Relaxed structures: Cmc21 Cs2Se3(010) on Fm-3m MgS(100)

1 cell of Cs2Se3(010) on 5 of MgS(100), with [001] along [01-3]; the film is strained by +3.0% and +0.3% in the plane and −1.3% along its normal. The learned potential PET-MAD placed the film on the substrate, for up to three pairs of terminations. DFT then relaxed up to 6 Å on each side of the interface, with the rest of the substrate held and the rest of the film rigid, and the same atoms of each slab alone.

The interface (16 Cs, 35 Mg, 35 S and 24 Se atoms), relaxed in r2SCAN+rVV10:
110
Lattice="3.6629 7.3259 0 -7.3259 3.6629 0 0 0 53.76" pbc="T T F"
S -1.833 1.828 7.261
S -5.496 5.491 7.261
S -1.833 5.491 7.261
S 1.83 5.491 7.261
S -1.833 9.153 7.261
Mg -3.666 3.662 7.444
Mg -0.003 3.662 7.444
Mg -3.666 7.325 7.444
Mg -0.003 7.325 7.444
Mg 3.66 7.325 7.444
Mg -1.832 1.831 9.872
Mg -5.495 5.494 9.872
Mg -1.832 5.494 9.872
Mg 1.831 5.494 9.872
Mg -1.832 9.156 9.872
S -3.664 3.66 9.952
S -0.001 3.66 9.952
S -3.664 7.323 9.952
S -0.001 7.323 9.952
S -3.664 10.986 9.952
Mg 0 0 12.516
S -1.832 1.831 12.516
Mg -3.663 3.663 12.516
Mg 0 3.663 12.516
S -5.494 5.494 12.516
S -1.832 5.494 12.516
S 1.831 5.494 12.516
Mg -3.663 7.326 12.516
Mg 0 7.326 12.516
S -1.832 9.157 12.516
S 0 0 15.106
Mg -1.832 1.831 15.106
S -3.663 3.663 15.106
S 0 3.663 15.106
Mg -5.494 5.494 15.106
Mg -1.832 5.494 15.106
Mg 1.831 5.494 15.106
S -3.663 7.326 15.106
S 0 7.326 15.106
Mg -1.832 9.157 15.106
Mg 0 0 17.696
S -1.832 1.831 17.696
Mg -3.663 3.663 17.696
Mg 0 3.663 17.696
S -5.494 5.494 17.696
S -1.832 5.494 17.696
S 1.831 5.494 17.696
Mg -3.663 7.326 17.696
Mg 0 7.326 17.696
S -1.832 9.157 17.696
S 0.007 0.014 20.206
S -3.677 3.656 20.206
Mg -1.839 1.828 20.325
S -0.007 3.652 20.308
Mg -5.485 5.543 20.33
Mg -1.83 5.516 20.328
Mg 1.83 5.476 20.349
S -3.665 7.329 20.349
S 0.009 7.33 20.334
Mg -1.84 9.117 20.328
Mg 0.009 0.019 22.596
Mg -3.688 3.679 22.601
Mg 0.03 3.702 22.875
S -1.862 5.421 22.894
Mg -0.066 7.296 22.948
S -1.83 1.824 23.02
S -5.526 5.464 23.017
S 1.864 5.532 22.953
S -1.819 9.24 22.97
Mg -3.633 7.305 23.13
Cs -3.173 3.518 25.914
Cs 3.161 7.073 25.885
Se -3.179 7.185 25.948
Se -0.789 7.19 25.944
Se 0.052 5.015 26.384
Se 0.744 2.219 28.068
Se -1.518 1.864 28.696
Se -5.434 3.883 28.673
Cs 2.46 5.454 29.287
Cs -2.103 5.562 29.288
Cs -0.351 9.095 31.267
Cs 0.669 1.986 31.548
Se 0.375 5.605 32.331
Se -3.58 7.565 32.334
Se 2.673 5.971 32.855
Se -2.825 4.138 33.696
Se -1.75 2.073 34.218
Se -5.125 3.775 34.218
Cs -1.16 7.48 35.002
Cs 1.481 3.602 35.283
Cs 3.312 7.263 36.935
Cs -2.994 3.818 37.216
Se 0.083 5.734 38.002
Se -3.288 7.436 37.999
Se -0.99 7.802 38.523
Se 0.838 2.307 39.363
Se -1.462 1.944 39.886
Se -5.413 3.905 39.886
Cs 2.503 5.648 40.67
Cs -2.182 5.434 40.951
Cs -0.337 9.125 42.591
Cs 0.663 1.961 42.852
Se 0.353 5.612 43.737
Se -3.566 7.577 43.735
Se 2.663 5.978 44.239
Se -2.833 4.149 45.098
Se -1.755 2.074 45.543
Se -5.137 3.761 45.553
Cs -1.081 7.638 46.359
Cs 1.395 3.418 46.481

The strained slab of Cmc21 Cs2Se3(010) alone (16 Cs and 24 Se atoms), relaxed in r2SCAN+rVV10:
40
Lattice="3.6629 7.3259 0 -7.3259 3.6629 0 0 0 34.56" pbc="T T F"
Cs 3.218 7.101 6.965
Cs -2.926 3.951 7.07
Se 0.061 5.71 7.844
Se -3.312 7.4 7.826
Se -1.009 7.791 8.297
Se 0.831 2.317 9.181
Se -1.474 1.936 9.688
Se -5.412 3.909 9.682
Cs 2.496 5.612 10.523
Cs -2.169 5.463 10.79
Cs -0.353 9.09 12.435
Cs 0.667 1.982 12.716
Se 0.373 5.6 13.499
Se -3.583 7.561 13.502
Se 2.671 5.967 14.023
Se -2.827 4.134 14.864
Se -1.753 2.069 15.386
Se -5.127 3.771 15.386
Cs -1.162 7.475 16.17
Cs 1.479 3.598 16.451
Cs 3.31 7.259 18.103
Cs -2.996 3.813 18.384
Se 0.08 5.729 19.17
Se -3.29 7.432 19.167
Se -0.992 7.798 19.691
Se 0.836 2.303 20.531
Se -1.464 1.939 21.054
Se -5.416 3.901 21.054
Cs 2.501 5.644 21.838
Cs -2.184 5.429 22.119
Cs -0.339 9.121 23.759
Cs 0.661 1.957 24.02
Se 0.351 5.608 24.905
Se -3.569 7.573 24.903
Se 2.661 5.974 25.407
Se -2.835 4.145 26.266
Se -1.757 2.07 26.711
Se -5.14 3.757 26.721
Cs -1.083 7.633 27.527
Cs 1.393 3.414 27.649
